Relaxed structures from a DFT study of these cases:
- Ru in place of one Si atom in the top plane of the Si-terminated MnP-type RhSi(011) surface; axes b < a < c
- Ru in place of one Si atom 1.4 Å below the Si-terminated MnP-type RhSi(011) surface; axes b < a < c
- Ru in place of one Si atom 2.6 Å below the Si-terminated MnP-type RhSi(011) surface; axes b < a < c
- Ru in place of one Si atom 4.2 Å below the Si-terminated MnP-type RhSi(011) surface; axes b < a < c

They can include metastable forms, forms that only their symmetry keeps from distorting, and reference structures, such as a clean host or a free molecule. Many lattices were held, and may come from another functional. Learned potentials proposed many of the starting structures, and made any amorphous part.

A slab (32 Rh, 1 Ru and 31 Si atoms), relaxed in rev-vdW-DF2 with the first 20 atoms held:
64
Lattice="9.0261 0 0 -2.1576 8.7645 0 0 0 23.6" pbc="T T F"
Si 0.008 1.305 5.5
Si 6.682 4.062 5.5
Si 3.442 5.688 5.5
Si 1.09 8.444 5.5
Rh -0.078 3.615 6.226
Rh 4.418 3.594 6.226
Rh -1.174 7.976 6.226
Rh 3.356 7.998 6.226
Rh 2.271 1.739 6.491
Rh 6.801 1.761 6.491
Rh 1.209 6.143 6.491
Rh 5.705 6.121 6.491
Si 4.537 1.292 7.217
Si 2.185 4.05 7.217
Si -1.054 5.675 7.217
Si 5.619 8.432 7.217
Si 1.077 0.468 8.293
Si 7.751 3.225 8.293
Si 4.511 4.85 8.293
Si 2.159 7.607 8.293
Rh -0.102 7.12 9.042
Rh 4.463 7.151 9.044
Rh 5.5 2.737 9.055
Rh 1.019 2.769 9.056
Rh 3.346 0.875 9.268
Rh 7.9 0.924 9.284
Rh 2.306 5.307 9.273
Rh 6.786 5.259 9.3
Si 5.642 0.446 9.978
Si 3.263 3.19 9.997
Si 0.044 4.823 9.996
Si 6.699 7.58 10.027
Si -0.199 2.374 11.113
Si 5.59 4.02 11.105
Si 3.245 6.762 11.091
Si -0.015 8.391 11.103
Rh 2.064 1.937 11.828
Rh 6.55 1.913 11.818
Rh 0.96 6.291 11.777
Rh 5.497 6.329 11.851
Rh 4.412 0.041 11.971
Rh 7.842 4.431 12.026
Rh 3.355 4.476 12.035
Rh 8.963 0.085 12.073
Si 4.324 2.342 12.744
Si 1.121 4.009 12.791
Si -1.247 6.734 12.801
Si 4.511 8.394 12.807
Si 1.251 7.431 13.917
Si 0.963 1.498 14.028
Si 6.699 3.141 13.964
Si 4.357 5.791 13.973
Rh 3.344 0.992 14.481
Rh 7.67 0.975 14.592
Rh 2.104 5.214 14.647
Rh 6.7 5.459 14.577
Rh -0.122 3.604 14.712
Rh 4.397 3.509 14.775
Rh -1.019 7.945 14.816
Rh 3.423 7.884 14.843
Si 5.707 7.469 15.306
Si 5.461 1.453 15.431
Si -0.089 5.852 15.437
Ru 2.057 2.805 15.706

A slab (32 Rh, 1 Ru and 31 Si atoms), relaxed in rev-vdW-DF2 with the first 20 atoms held:
64
Lattice="9.0261 0 0 -2.1576 8.7645 0 0 0 23.6" pbc="T T F"
Si 0.008 1.305 5.5
Si 6.682 4.062 5.5
Si 3.442 5.688 5.5
Si 1.09 8.444 5.5
Rh -0.078 3.615 6.226
Rh 4.418 3.594 6.226
Rh -1.174 7.976 6.226
Rh 3.356 7.998 6.226
Rh 2.271 1.739 6.491
Rh 6.801 1.761 6.491
Rh 1.209 6.143 6.491
Rh 5.705 6.121 6.491
Si 4.537 1.292 7.217
Si 2.185 4.05 7.217
Si -1.054 5.675 7.217
Si 5.619 8.432 7.217
Si 1.077 0.468 8.293
Si 7.751 3.225 8.293
Si 4.511 4.85 8.293
Si 2.159 7.607 8.293
Rh 1.008 2.784 9.024
Rh -0.096 7.113 9.038
Rh 5.504 2.73 9.059
Rh 4.442 7.151 9.064
Rh 3.35 0.876 9.251
Rh 7.882 0.92 9.268
Rh 6.782 5.248 9.283
Rh 2.302 5.313 9.27
Si 5.61 0.44 10.04
Si 3.299 3.211 9.975
Si 0.047 4.836 10.016
Si 6.696 7.553 9.976
Si -0.219 2.374 11.092
Si 5.617 3.965 11.137
Si 3.269 6.73 11.136
Si 0.044 8.348 11.1
Rh 2.069 1.951 11.635
Rh 5.538 6.292 11.844
Rh 8.976 0.072 11.943
Rh 6.578 1.873 11.857
Rh 1.006 6.272 11.861
Rh 4.42 0.035 12.126
Rh 3.401 4.414 12.055
Rh 7.89 4.417 12.056
Si 1.146 3.973 12.839
Si 4.588 8.34 12.833
Si 4.294 2.292 12.927
Si -1.219 6.772 12.852
Ru 1.337 1.466 13.943
Si 6.896 3.038 13.971
Si 4.519 5.666 14.002
Si 1.407 7.386 14.026
Rh 7.94 0.848 14.611
Rh 6.878 5.355 14.634
Rh 2.262 5.21 14.679
Rh 0.052 3.452 14.85
Rh 3.56 0.837 14.926
Rh 3.642 7.792 14.905
Rh -0.861 7.854 14.945
Rh 4.707 3.424 14.953
Si 2.409 2.948 15.404
Si 0.07 5.733 15.428
Si 5.873 7.335 15.363
Si 5.768 1.34 15.472

A slab (32 Rh, 1 Ru and 31 Si atoms), relaxed in rev-vdW-DF2 with the first 20 atoms held:
64
Lattice="9.0261 0 0 -2.1576 8.7645 0 0 0 23.6" pbc="T T F"
Si 0.008 1.305 5.5
Si 6.682 4.062 5.5
Si 3.442 5.688 5.5
Si 1.09 8.444 5.5
Rh -0.078 3.615 6.226
Rh 4.418 3.594 6.226
Rh -1.174 7.976 6.226
Rh 3.356 7.998 6.226
Rh 2.271 1.739 6.491
Rh 6.801 1.761 6.491
Rh 1.209 6.143 6.491
Rh 5.705 6.121 6.491
Si 4.537 1.292 7.217
Si 2.185 4.05 7.217
Si -1.054 5.675 7.217
Si 5.619 8.432 7.217
Si 1.077 0.468 8.293
Si 7.751 3.225 8.293
Si 4.511 4.85 8.293
Si 2.159 7.607 8.293
Rh 1.003 2.779 9.038
Rh -0.089 7.107 9.05
Rh 5.503 2.739 9.061
Rh 4.457 7.145 9.077
Rh 3.353 0.877 9.247
Rh 7.888 0.923 9.271
Rh 2.307 5.303 9.296
Rh 6.788 5.256 9.284
Si 5.627 0.458 10.027
Si 3.271 3.185 9.991
Si 0.033 4.825 10.021
Si 6.696 7.569 9.991
Si -0.194 2.334 11.077
Si 5.594 4.02 11.114
Si 3.246 6.796 11.124
Si 0.03 8.381 11.081
Rh 2.143 1.912 11.702
Rh 6.552 1.91 11.846
Rh 0.956 6.288 11.833
Rh 5.496 6.333 11.847
Rh 8.978 0.049 12.016
Rh 3.371 4.507 12.028
Rh 4.438 0.034 12.069
Rh 7.827 4.388 12.058
Si 4.307 2.357 12.762
Si 1.175 4.055 12.777
Si -1.28 6.713 12.754
Si 4.596 8.51 12.96
Ru 0.043 2.186 13.529
Si 1.045 7.582 13.92
Si 4.201 5.858 13.966
Si 6.851 3.195 14.187
Rh 3.046 1.131 14.435
Rh 6.549 5.543 14.493
Rh 1.886 5.367 14.569
Rh -1.262 8.12 14.635
Rh 4.36 3.579 14.727
Rh 3.26 7.919 14.815
Si 1.762 2.993 15.1
Rh 7.438 0.989 15.164
Si 5.178 1.473 15.382
Si -0.287 6.114 15.482
Si 5.544 7.449 15.486
Rh -0.356 3.853 15.668

A slab (32 Rh, 1 Ru and 31 Si atoms), relaxed in rev-vdW-DF2 with the first 20 atoms held:
64
Lattice="9.0261 0 0 -2.1576 8.7645 0 0 0 23.6" pbc="T T F"
Si 0.008 1.305 5.5
Si 6.682 4.062 5.5
Si 3.442 5.688 5.5
Si 1.09 8.444 5.5
Rh -0.078 3.615 6.226
Rh 4.418 3.594 6.226
Rh -1.174 7.976 6.226
Rh 3.356 7.998 6.226
Rh 2.271 1.739 6.491
Rh 6.801 1.761 6.491
Rh 1.209 6.143 6.491
Rh 5.705 6.121 6.491
Si 4.537 1.292 7.217
Si 2.185 4.05 7.217
Si -1.054 5.675 7.217
Si 5.619 8.432 7.217
Si 1.077 0.468 8.293
Si 7.751 3.225 8.293
Si 4.511 4.85 8.293
Si 2.159 7.607 8.293
Rh 1.009 2.779 9.032
Rh -0.08 7.108 9.04
Rh 5.486 2.746 9.065
Rh 4.457 7.144 9.068
Rh 3.345 0.885 9.269
Rh 7.902 0.92 9.262
Rh 2.31 5.295 9.312
Rh 6.793 5.254 9.276
Si 5.631 0.453 9.984
Si 6.709 7.552 9.966
Si 3.235 3.181 10.071
Si 0.046 4.842 10.055
Si -0.18 2.382 11.026
Si 5.577 4.044 11.112
Si 3.247 6.765 11.126
Si 0.058 8.366 11.089
Rh 2.12 1.896 11.827
Rh 6.53 1.926 11.76
Rh 5.504 6.325 11.838
Rh 0.98 6.271 11.872
Rh 9.004 0.017 11.971
Rh 4.446 0.058 12.043
Rh 7.832 4.399 12.068
Rh 3.341 4.502 12.12
Si 4.333 2.367 12.762
Si -1.216 6.755 12.766
Si 4.592 8.488 12.805
Si 1.144 4.024 13.122
Ru -0.193 2.128 13.405
Si 1.162 7.695 13.931
Si 4.304 5.965 13.974
Si 6.918 3.32 14.253
Rh 3.237 1.203 14.532
Rh 6.704 5.695 14.548
Rh 4.638 3.663 14.641
Rh 1.994 5.609 14.597
Rh -1.145 8.276 14.706
Rh 3.471 8.122 14.805
Si 1.172 1.903 15.399
Rh -0.084 3.9 15.427
Si 5.684 7.667 15.409
Rh 7.631 1.224 15.533
Si -0.153 6.246 15.527
Si 5.326 1.627 15.552

A slab (32 Rh, 1 Ru and 31 Si atoms), relaxed in rev-vdW-DF2 with the first 20 atoms held:
64
Lattice="9.0261 0 0 -2.1576 8.7645 0 0 0 23.6" pbc="T T F"
Si 0.008 1.305 5.5
Si 6.682 4.062 5.5
Si 3.442 5.688 5.5
Si 1.09 8.444 5.5
Rh -0.078 3.615 6.226
Rh 4.418 3.594 6.226
Rh -1.174 7.976 6.226
Rh 3.356 7.998 6.226
Rh 2.271 1.739 6.491
Rh 6.801 1.761 6.491
Rh 1.209 6.143 6.491
Rh 5.705 6.121 6.491
Si 4.537 1.292 7.217
Si 2.185 4.05 7.217
Si -1.054 5.675 7.217
Si 5.619 8.432 7.217
Si 1.077 0.468 8.293
Si 7.751 3.225 8.293
Si 4.511 4.85 8.293
Si 2.159 7.607 8.293
Rh 1.028 2.777 9.029
Rh 5.494 2.738 9.082
Rh -0.086 7.115 9.064
Rh 4.456 7.15 9.072
Rh 7.901 0.927 9.233
Rh 3.346 0.887 9.295
Rh 6.781 5.246 9.296
Rh 2.305 5.313 9.27
Si 5.63 0.437 9.969
Si 3.276 3.19 10.035
Si 0.048 4.832 9.989
Si 6.705 7.574 10.007
Si -0.142 2.358 11.065
Si 3.221 6.774 11.106
Si 0.011 8.402 11.107
Si 5.572 3.974 11.184
Rh 6.67 1.806 11.693
Rh 2.075 1.976 11.83
Rh 0.961 6.312 11.836
Rh 5.49 6.321 11.847
Rh 8.989 0.062 12.045
Rh 7.858 4.424 12.009
Rh 3.299 4.531 12.018
Rh 4.434 0.077 12.059
Si 1.082 4.005 12.79
Si -1.267 6.735 12.791
Si 4.551 8.364 12.774
Ru 4.566 2.512 12.968
Si 0.891 1.469 13.947
Si 6.671 3.207 13.894
Si 4.293 5.766 13.999
Si 1.13 7.562 13.969
Rh 7.638 0.994 14.502
Rh 2.016 5.374 14.548
Rh 3.174 1.117 14.642
Rh 6.647 5.485 14.565
Rh -0.113 3.563 14.765
Rh -1.13 7.977 14.811
Rh 3.358 7.958 14.768
Si 5.431 1.554 15.243
Rh 4.356 3.7 15.234
Si 5.614 7.503 15.315
Si 2.124 3.117 15.43
Si -0.166 5.879 15.366

A slab (32 Rh, 1 Ru and 31 Si atoms), relaxed in rev-vdW-DF2 with the first 20 atoms held:
64
Lattice="9.0261 0 0 -2.1576 8.7645 0 0 0 23.6" pbc="T T F"
Si 0.008 1.305 5.5
Si 6.682 4.062 5.5
Si 3.442 5.688 5.5
Si 1.09 8.444 5.5
Rh -0.078 3.615 6.226
Rh 4.418 3.594 6.226
Rh -1.174 7.976 6.226
Rh 3.356 7.998 6.226
Rh 2.271 1.739 6.491
Rh 6.801 1.761 6.491
Rh 1.209 6.143 6.491
Rh 5.705 6.121 6.491
Si 4.537 1.292 7.217
Si 2.185 4.05 7.217
Si -1.054 5.675 7.217
Si 5.619 8.432 7.217
Si 1.077 0.468 8.293
Si 7.751 3.225 8.293
Si 4.511 4.85 8.293
Si 2.159 7.607 8.293
Rh 5.469 2.741 8.907
Rh 1.019 2.759 9.085
Rh -0.094 7.106 9.058
Rh 4.46 7.148 9.056
Rh 6.769 5.247 9.207
Rh 3.364 0.859 9.311
Rh 7.881 0.936 9.278
Rh 2.32 5.27 9.309
Si 6.703 7.564 10.033
Si 5.664 0.484 10.051
Si 3.29 3.159 10.092
Si -0.005 4.803 10.054
Si -0.129 2.275 11.137
Si 3.27 6.716 11.1
Si 0.039 8.323 11.134
Ru 5.565 3.7 11.177
Rh 0.99 6.221 11.844
Rh 2.1 1.869 11.9
Rh 5.533 6.204 11.869
Rh 6.774 1.683 12.034
Rh 3.313 4.497 12.125
Rh 2.32 8.722 12.055
Rh 6.871 8.706 12.123
Rh 7.939 4.306 12.163
Si 4.382 2.265 12.712
Si 1.146 3.945 12.92
Si -1.188 6.653 12.859
Si 4.591 8.227 12.88
Si 1.004 1.316 14.043
Si 4.451 5.736 14.046
Si 1.281 7.383 14.009
Si 6.916 3.042 14.078
Rh 3.367 0.959 14.553
Rh 6.796 5.352 14.65
Rh 7.787 0.833 14.692
Rh 4.613 3.459 14.715
Rh 2.203 5.221 14.737
Rh -0.974 7.829 14.896
Rh 3.497 7.793 14.905
Rh 0.088 3.417 14.956
Si 5.567 1.363 15.339
Si 2.378 2.943 15.404
Si 0.007 5.746 15.435
Si 5.786 7.362 15.448
